Relaxed structures from a DFT study of the etch step CF3I(g) → CF2 (on 1 N) + F (on 1 Si) + I (on 1 Si) (CF3I breaking its C-I bond) on bare β-Si3N4(0001)

They can include metastable forms, forms that only their symmetry keeps from distorting, and reference structures, such as a clean host or a free molecule. Many lattices were held, and may come from another functional. Learned potentials proposed many of the starting structures, and made any amorphous part.

A slab (1 C, 3 F, 18 H, 1 I, 60 N and 45 Si atoms), relaxed in r2SCAN+rVV10 with the first 60 atoms held:
128
Lattice="13.1581 0 0 -6.5791 11.3953 0 0 0 25" pbc="T T F"
H 10.907 0.976 6
H 6.859 1.361 6
H 1.971 1.461 6
H 4.328 4.775 6
H 0.28 5.159 6
H 8.55 5.26 6
H -2.251 8.573 6
H 6.859 8.958 6
H 1.971 9.058 6
H 4.546 1.866 6.36
H -0.657 2.727 6.36
H 9.269 3.005 6.359
H -2.033 5.664 6.36
H 5.922 6.525 6.36
H 2.689 6.803 6.359
H 4.546 9.463 6.36
H -0.657 10.323 6.36
H -3.89 10.602 6.359
N 8.772 0 7.197
Si 10.487 0.212 7.197
Si 7.731 1.379 7.197
Si 1.52 2.207 7.197
N -0.203 2.392 7.197
N 4.609 2.426 7.197
N 8.752 2.779 7.197
N 2.193 3.798 7.197
Si 3.908 4.011 7.197
Si 1.152 5.177 7.197
Si 8.099 6.006 7.197
N -1.97 6.225 7.197
N 6.376 6.191 7.197
N 2.173 6.577 7.197
N -4.386 7.597 7.197
Si -2.672 7.809 7.197
Si 7.731 8.975 7.197
Si 1.52 9.804 7.197
N -0.203 9.989 7.197
N 4.609 10.023 7.197
N -4.406 10.375 7.197
N 4.386 0 8.649
N 10.985 1.02 8.649
N 1.97 1.372 8.649
N 6.783 1.406 8.649
Si 5.059 1.591 8.649
Si -1.152 2.42 8.649
Si 9.251 3.586 8.649
N -2.193 3.799 8.649
N 4.406 4.818 8.649
N 0.203 5.205 8.649
N 8.549 5.171 8.649
Si -1.52 5.389 8.649
Si 5.427 6.218 8.649
Si 2.672 7.384 8.649
N 4.386 7.597 8.649
N -2.173 8.617 8.649
N 1.97 8.969 8.649
N 6.782 9.003 8.649
Si 5.059 9.188 8.649
Si -1.152 10.017 8.649
Si -3.908 11.183 8.649
N 8.784 0.015 10.123
Si 10.521 0.181 10.12
Si 7.746 1.402 10.075
Si 1.503 2.19 10.122
N -0.224 2.38 10.128
N 4.641 2.406 10.112
N 8.742 2.821 10.109
N 2.2 3.781 10.129
Si 3.927 3.978 10.066
Si 1.175 5.19 10.064
Si 8.069 6.015 10.065
N -1.923 6.221 10.106
N 6.353 6.157 10.103
N 2.152 6.611 10.107
N -4.381 7.6 10.114
Si -2.656 7.79 10.071
Si 7.739 8.998 10.072
Si 1.496 9.817 10.069
N -0.231 9.962 10.107
N 4.657 10.012 10.106
N -4.429 10.419 10.104
N 6.813 1.335 11.547
Si -1.255 2.423 11.52
N 4.338 4.838 11.518
N 0.238 5.102 11.543
N 8.597 5.242 11.533
N -2.244 8.611 11.546
N 6.795 8.885 11.523
N 2.024 9.042 11.523
N 10.973 1.005 11.605
N 1.905 1.385 11.635
Si 5.084 1.568 11.629
Si 9.213 3.616 11.627
N -2.207 3.821 11.587
Si -1.49 5.408 11.615
Si 5.405 6.219 11.615
Si 2.672 7.433 11.618
N 4.38 7.587 11.552
Si 5.053 9.176 11.638
Si -1.164 9.998 11.638
Si -3.911 11.167 11.631
N -2.201 11.39 11.585
Si 1.426 5.297 12.74
Si 7.983 1.438 12.788
Si 3.896 3.82 12.781
Si 7.889 6.118 12.796
Si -2.722 7.56 12.79
Si 7.918 8.991 12.78
Si 1.359 9.982 12.772
N 4.58 2.391 13.011
N 8.716 2.846 13.022
N -1.919 6.191 13.038
N 6.308 6.152 13.035
N 2.182 6.668 13.032
N -0.226 9.967 13.024
N 4.665 9.973 13.017
N -4.331 10.283 12.987
Si 10.584 0.054 13.066
Si 1.63 2.203 13.117
N -0.206 2.578 13.073
N 2.223 3.855 13.222
N 2.213 11.391 13.232
N 8.76 7.54 13.264
C -0.74 3.115 14.104
F 11.034 0.928 14.324
F 11.19 3.403 14.268
F -0.052 3.493 15.137
I 2.04 1.117 15.228

A slab (1 C, 3 F, 18 H, 1 I, 60 N and 45 Si atoms), relaxed in r2SCAN+rVV10 with the first 60 atoms held:
128
Lattice="13.1581 0 0 -6.5791 11.3953 0 0 0 25" pbc="T T F"
H 10.907 0.976 6
H 6.859 1.361 6
H 1.971 1.461 6
H 4.328 4.775 6
H 0.28 5.159 6
H 8.55 5.26 6
H -2.251 8.573 6
H 6.859 8.958 6
H 1.971 9.058 6
H 4.546 1.866 6.36
H -0.657 2.727 6.36
H 9.269 3.005 6.359
H -2.033 5.664 6.36
H 5.922 6.525 6.36
H 2.689 6.803 6.359
H 4.546 9.463 6.36
H -0.657 10.323 6.36
H -3.89 10.602 6.359
N 8.772 0 7.197
Si 10.487 0.212 7.197
Si 7.731 1.379 7.197
Si 1.52 2.207 7.197
N -0.203 2.392 7.197
N 4.609 2.426 7.197
N 8.752 2.779 7.197
N 2.193 3.798 7.197
Si 3.908 4.011 7.197
Si 1.152 5.177 7.197
Si 8.099 6.006 7.197
N -1.97 6.225 7.197
N 6.376 6.191 7.197
N 2.173 6.577 7.197
N -4.386 7.597 7.197
Si -2.672 7.809 7.197
Si 7.731 8.975 7.197
Si 1.52 9.804 7.197
N -0.203 9.989 7.197
N 4.609 10.023 7.197
N -4.406 10.375 7.197
N 4.386 0 8.649
N 10.985 1.02 8.649
N 1.97 1.372 8.649
N 6.783 1.406 8.649
Si 5.059 1.591 8.649
Si -1.152 2.42 8.649
Si 9.251 3.586 8.649
N -2.193 3.799 8.649
N 4.406 4.818 8.649
N 0.203 5.205 8.649
N 8.549 5.171 8.649
Si -1.52 5.389 8.649
Si 5.427 6.218 8.649
Si 2.672 7.384 8.649
N 4.386 7.597 8.649
N -2.173 8.617 8.649
N 1.97 8.969 8.649
N 6.782 9.003 8.649
Si 5.059 9.188 8.649
Si -1.152 10.017 8.649
Si -3.908 11.183 8.649
Si 10.504 0.189 10.073
Si 7.75 1.403 10.07
Si 1.486 2.203 10.097
N -0.234 2.358 10.11
N 4.659 2.415 10.115
N 8.734 2.823 10.112
N 2.197 3.794 10.117
Si 3.922 3.982 10.072
Si 1.17 5.197 10.071
Si 8.064 6.003 10.072
N -1.923 6.217 10.114
N 6.344 6.159 10.115
N 2.158 6.62 10.11
N -4.385 7.594 10.121
Si -2.653 7.779 10.072
Si 7.747 8.994 10.064
Si 1.49 9.803 10.074
N -0.234 9.949 10.116
N 4.657 10.015 10.113
N -4.415 10.406 10.11
N 2.195 11.392 10.114
N 10.896 1.039 11.54
N 6.824 1.315 11.544
N 4.322 4.828 11.543
N 0.237 5.12 11.538
N 8.597 5.236 11.544
N 6.816 8.924 11.537
N 2.023 9.037 11.549
N 4.391 0 11.603
N 2.01 1.424 11.563
Si 5.094 1.586 11.637
Si -1.159 2.416 11.641
Si 9.254 3.61 11.633
N 10.962 3.799 11.579
Si -1.489 5.367 11.632
Si 5.398 6.204 11.636
Si 2.664 7.402 11.638
N 4.383 7.599 11.591
N -2.264 8.629 11.55
Si 5.076 9.177 11.634
Si -1.169 10 11.639
Si -3.901 11.219 11.6
Si 7.966 1.468 12.788
Si 3.86 3.766 12.786
Si 1.387 5.228 12.78
Si 7.907 6.144 12.793
Si -2.699 7.555 12.787
Si -5.206 9.029 12.775
Si 1.335 9.96 12.792
Si 3.885 11.379 12.79
Si 1.355 2.236 12.942
N -0.251 2.36 13.03
N 4.686 2.416 13.036
N 8.76 2.833 13.041
N -1.934 6.177 13.042
N 6.329 6.197 13.041
N 2.174 6.603 13.03
N -0.247 9.974 13.046
N 4.663 10.001 13.041
N -4.402 10.404 13.018
N 2.196 3.778 13.247
N 8.782 0.002 13.257
N -4.381 7.587 13.261
I 2.251 0.755 14.963
F 1.169 3.211 16.245
F 3.332 3.245 16.161
C 2.267 2.47 16.367
F 2.328 1.99 17.611

A slab (1 C, 3 F, 18 H, 1 I, 60 N and 45 Si atoms), relaxed in r2SCAN+rVV10 with the first 60 atoms held:
128
Lattice="13.1581 0 0 -6.5791 11.3953 0 0 0 25" pbc="T T F"
H 10.907 0.976 6
H 6.859 1.361 6
H 1.971 1.461 6
H 4.328 4.775 6
H 0.28 5.159 6
H 8.55 5.26 6
H -2.251 8.573 6
H 6.859 8.958 6
H 1.971 9.058 6
H 4.546 1.866 6.36
H -0.657 2.727 6.36
H 9.269 3.005 6.359
H -2.033 5.664 6.36
H 5.922 6.525 6.36
H 2.689 6.803 6.359
H 4.546 9.463 6.36
H -0.657 10.323 6.36
H -3.89 10.602 6.359
N 8.772 0 7.197
Si 10.487 0.212 7.197
Si 7.731 1.379 7.197
Si 1.52 2.207 7.197
N -0.203 2.392 7.197
N 4.609 2.426 7.197
N 8.752 2.779 7.197
N 2.193 3.798 7.197
Si 3.908 4.011 7.197
Si 1.152 5.177 7.197
Si 8.099 6.006 7.197
N -1.97 6.225 7.197
N 6.376 6.191 7.197
N 2.173 6.577 7.197
N -4.386 7.597 7.197
Si -2.672 7.809 7.197
Si 7.731 8.975 7.197
Si 1.52 9.804 7.197
N -0.203 9.989 7.197
N 4.609 10.023 7.197
N -4.406 10.375 7.197
N 4.386 0 8.649
N 10.985 1.02 8.649
N 1.97 1.372 8.649
N 6.783 1.406 8.649
Si 5.059 1.591 8.649
Si -1.152 2.42 8.649
Si 9.251 3.586 8.649
N -2.193 3.799 8.649
N 4.406 4.818 8.649
N 0.203 5.205 8.649
N 8.549 5.171 8.649
Si -1.52 5.389 8.649
Si 5.427 6.218 8.649
Si 2.672 7.384 8.649
N 4.386 7.597 8.649
N -2.173 8.617 8.649
N 1.97 8.969 8.649
N 6.782 9.003 8.649
Si 5.059 9.188 8.649
Si -1.152 10.017 8.649
Si -3.908 11.183 8.649
Si 10.503 0.189 10.073
Si 7.75 1.403 10.07
Si 1.485 2.203 10.097
N -0.234 2.358 10.11
N 4.658 2.415 10.115
N 8.733 2.823 10.112
N 2.197 3.794 10.117
Si 3.922 3.982 10.072
Si 1.17 5.197 10.071
Si 8.064 6.003 10.072
N -1.923 6.218 10.114
N 6.344 6.159 10.115
N 2.158 6.62 10.11
N -4.385 7.594 10.12
Si -2.653 7.779 10.071
Si 7.747 8.994 10.065
Si 1.49 9.803 10.073
N -0.234 9.949 10.115
N 4.657 10.015 10.114
N -4.415 10.407 10.111
N 2.194 11.392 10.114
N 10.895 1.039 11.539
N 6.824 1.316 11.544
N 4.322 4.827 11.544
N 0.236 5.121 11.537
N 8.597 5.237 11.544
N -2.264 8.628 11.55
N 6.817 8.925 11.538
N 2.024 9.037 11.548
N 4.391 0 11.602
N 2.009 1.423 11.564
Si 5.094 1.585 11.638
Si -1.161 2.417 11.639
Si 9.253 3.611 11.632
N 10.961 3.8 11.577
Si -1.489 5.368 11.632
Si 5.397 6.203 11.636
Si 2.665 7.402 11.638
N 4.383 7.599 11.591
Si 5.076 9.177 11.634
Si -1.169 10 11.639
Si -3.901 11.22 11.601
Si 7.966 1.469 12.788
Si 3.858 3.766 12.786
Si 1.386 5.229 12.779
Si 7.907 6.145 12.793
Si -2.699 7.555 12.787
Si -5.205 9.03 12.776
Si 1.335 9.96 12.791
Si 3.886 11.379 12.79
Si 1.351 2.237 12.941
N -0.255 2.362 13.029
N 4.681 2.414 13.036
N 8.76 2.833 13.041
N -1.934 6.177 13.042
N 6.329 6.197 13.041
N 2.174 6.603 13.029
N -0.246 9.973 13.045
N 4.663 10.001 13.041
N -4.4 10.405 13.021
N 2.193 3.778 13.247
N 8.782 0.002 13.257
N -4.381 7.588 13.262
I 2.217 0.761 14.974
F 1.063 3.21 16.205
F 3.226 3.274 16.181
C 2.167 2.487 16.366
F 2.198 2.021 17.617

A slab (1 C, 3 F, 18 H, 1 I, 60 N and 45 Si atoms), relaxed in r2SCAN+rVV10 with the first 60 atoms held:
128
Lattice="13.1581 0 0 -6.5791 11.3953 0 0 0 25" pbc="T T F"
H 10.907 0.976 6
H 6.859 1.361 6
H 1.971 1.461 6
H 4.328 4.775 6
H 0.28 5.159 6
H 8.55 5.26 6
H -2.251 8.573 6
H 6.859 8.958 6
H 1.971 9.058 6
H 4.546 1.866 6.36
H -0.657 2.727 6.36
H 9.269 3.005 6.359
H -2.033 5.664 6.36
H 5.922 6.525 6.36
H 2.689 6.803 6.359
H 4.546 9.463 6.36
H -0.657 10.323 6.36
H -3.89 10.602 6.359
N 8.772 0 7.197
Si 10.487 0.212 7.197
Si 7.731 1.379 7.197
Si 1.52 2.207 7.197
N -0.203 2.392 7.197
N 4.609 2.426 7.197
N 8.752 2.779 7.197
N 2.193 3.798 7.197
Si 3.908 4.011 7.197
Si 1.152 5.177 7.197
Si 8.099 6.006 7.197
N -1.97 6.225 7.197
N 6.376 6.191 7.197
N 2.173 6.577 7.197
N -4.386 7.597 7.197
Si -2.672 7.809 7.197
Si 7.731 8.975 7.197
Si 1.52 9.804 7.197
N -0.203 9.989 7.197
N 4.609 10.023 7.197
N -4.406 10.375 7.197
N 4.386 0 8.649
N 10.985 1.02 8.649
N 1.97 1.372 8.649
N 6.783 1.406 8.649
Si 5.059 1.591 8.649
Si -1.152 2.42 8.649
Si 9.251 3.586 8.649
N -2.193 3.799 8.649
N 4.406 4.818 8.649
N 0.203 5.205 8.649
N 8.549 5.171 8.649
Si -1.52 5.389 8.649
Si 5.427 6.218 8.649
Si 2.672 7.384 8.649
N 4.386 7.597 8.649
N -2.173 8.617 8.649
N 1.97 8.969 8.649
N 6.782 9.003 8.649
Si 5.059 9.188 8.649
Si -1.152 10.017 8.649
Si -3.908 11.183 8.649
N 8.769 0.006 10.123
Si 10.503 0.191 10.076
Si 7.743 1.41 10.075
Si 1.488 2.197 10.099
N -0.232 2.355 10.116
N 4.655 2.414 10.12
N 8.738 2.821 10.114
N 2.197 3.792 10.115
Si 3.919 3.98 10.064
Si 1.17 5.196 10.068
Si 8.07 6.003 10.073
N -1.931 6.211 10.112
N 6.349 6.159 10.111
N 2.159 6.618 10.111
N -4.383 7.594 10.123
Si -2.653 7.778 10.072
Si 7.746 8.996 10.067
Si 1.488 9.809 10.07
N -0.235 9.955 10.115
N 4.651 10.015 10.113
N -4.418 10.409 10.103
N 10.903 1.034 11.548
N 4.34 4.825 11.529
N 0.23 5.132 11.529
N 8.6 5.227 11.541
N -2.248 8.614 11.548
N 6.804 8.903 11.531
N 2.024 9.045 11.54
N 6.81 1.342 11.558
N 2.02 1.422 11.566
Si 5.072 1.572 11.637
Si 9.263 3.606 11.635
N -2.184 3.79 11.592
Si -1.495 5.369 11.631
Si 5.407 6.209 11.629
Si 2.663 7.414 11.633
N 4.38 7.594 11.587
Si 5.076 9.171 11.632
Si -1.172 9.994 11.64
Si -3.912 11.196 11.615
N -2.192 11.389 11.604
Si -1.146 2.404 11.656
Si 7.972 1.466 12.79
Si 3.838 3.804 12.77
Si 1.369 5.279 12.769
Si 7.906 6.126 12.795
Si -2.708 7.551 12.788
Si 7.95 9.01 12.769
Si 1.337 9.958 12.791
Si 3.887 11.37 12.793
Si 1.381 2.261 12.936
N 8.768 2.83 13.045
N -1.93 6.178 13.043
N 6.325 6.168 13.039
N 2.158 6.647 13.037
N -0.244 9.983 13.045
N 4.652 9.986 13.041
N -4.366 10.344 12.993
N -0.228 2.337 13.05
N 4.595 2.403 13.05
N 2.181 3.834 13.205
N 8.783 0 13.258
N 8.771 7.56 13.261
I 2.759 1.276 15.019
F -6.298 11.1 15.396
C 0.982 0.559 16.125
F 0.208 1.582 16.459
F -5.178 11.344 17.233
